Relaxed surfaces of HfCa6O8 (Fmmm)

Miller indices refer to the conventional cell with roughly a = 6.7 Å, b = 9.5 Å, c = 13.2 Å. A slab's termination, or an adsorbate's site, needn't be the most stable one. Unless it was free, the lattice is the bulk crystal's, which may come from another functional.

A (102) slab (30 Ca, 5 Hf and 40 O atoms), relaxed in r2SCAN:
75
Lattice="9.641 0 0 4.8205 9.3622 0 0 0 24.7504" pbc="T T F"
O 4.821 0.313 7.509
Ca 2.33 0.1 7.649
Ca 7.311 0.1 7.649
Ca 7.371 4.66 7.62
Ca 11.911 4.66 7.62
Ca 4.821 6.974 7.641
O 2.785 2.374 7.748
O 6.856 2.374 7.748
O 4.821 4.503 7.717
O 9.641 4.993 7.726
O 7.231 7.088 7.691
O 12.051 7.088 7.691
Ca 9.641 7.236 7.803
Hf 4.821 2.339 7.95
O 4.821 9.239 7.945
O 4.821 2.454 9.922
Ca 9.641 4.599 9.937
O 4.821 7.172 9.906
Ca 2.339 2.311 10.023
Ca 7.302 2.311 10.023
O 2.427 4.667 10.011
O 7.214 4.667 10.011
Ca 7.262 7.035 10.021
Ca 12.02 7.035 10.021
Hf 4.821 9.328 10.028
O 6.895 9.356 9.999
O 12.387 9.356 9.999
Ca 4.821 4.823 10.149
O 9.641 2.127 10.176
O 9.641 6.92 10.231
O 9.641 0.044 12.205
Ca 4.821 2.148 12.271
O 9.641 4.794 12.258
Ca 7.225 9.245 12.346
Ca 12.057 9.245 12.346
O 2.41 2.261 12.375
O 7.231 2.261 12.375
Ca 2.416 4.64 12.404
Ca 7.225 4.64 12.404
O 7.568 6.943 12.375
Hf 9.641 6.943 12.375
O 11.714 6.943 12.375
Ca 9.641 2.375 12.48
O 4.821 4.479 12.545
O 9.641 9.092 12.492
O 9.641 6.965 14.519
O 4.821 2.396 14.574
Ca 4.821 9.062 14.601
Ca 2.482 2.212 14.727
Ca 7.159 2.212 14.727
Hf 4.821 4.557 14.722
Ca 7.262 6.85 14.73
Ca 12.02 6.85 14.73
O 7.214 9.219 14.739
O 12.068 9.219 14.739
O 9.641 2.069 14.828
O 2.746 4.529 14.752
O 6.895 4.529 14.752
O 4.821 6.713 14.844
Ca 9.641 9.286 14.813
Hf 9.641 2.184 16.801
O 4.821 4.646 16.805
Ca 9.641 6.649 16.948
O 9.641 0.02 17.033
O 2.035 2.149 17.002
O 7.606 2.149 17.002
O 9.641 8.892 17.024
Ca 2.491 4.423 17.102
Ca 7.15 4.423 17.102
O 7.231 6.797 17.059
O 12.051 6.797 17.059
Ca 4.821 6.911 17.11
Ca 7.371 9.225 17.131
Ca 11.911 9.225 17.131
O 9.641 4.21 17.241

A (010) slab (18 Ca, 3 Hf and 24 O atoms), relaxed in r2SCAN with the first 15 atoms held:
45
Lattice="6.7309 0 0 -3.3655 6.5073 0 0 0 27.4107" pbc="T T F"
O 3.365 0 12.331
Ca 1.683 1.593 12.67
Ca 5.048 1.593 12.67
O 0 3.254 12.67
O 3.365 3.254 12.67
Ca -1.683 4.915 12.67
Ca 1.683 4.915 12.67
O 0 0 13.009
Hf 0 0 15.08
O 1.454 1.588 15.08
O 5.277 1.588 15.08
Ca 3.365 3.087 15.08
Ca 0 3.42 15.08
O -1.911 4.919 15.08
O 1.911 4.919 15.08
O 0 0 7.524
Ca 1.633 1.602 7.903
Ca 5.098 1.602 7.903
O 0 3.241 7.95
O 3.365 3.267 7.95
Ca -1.733 4.905 7.903
Ca 1.733 4.905 7.903
O 3.365 0 8.143
Hf 3.365 0 10.253
O 1.911 1.576 10.262
O 4.82 1.576 10.262
Ca 0 3.096 10.272
Ca 3.365 3.411 10.272
O -1.454 4.931 10.262
O 1.454 4.931 10.262
O 0 0 17.147
Ca 1.671 1.608 17.497
Ca 5.06 1.608 17.497
O 0 3.24 17.502
O 3.365 3.267 17.502
Ca -1.694 4.899 17.497
Ca 1.694 4.899 17.497
O 3.365 0 17.831
Hf 3.365 0 19.794
O 1.963 1.593 19.841
O 4.768 1.593 19.841
O -1.402 4.915 19.841
O 1.402 4.915 19.841
Ca 0 3.044 19.927
Ca 3.365 3.463 19.927
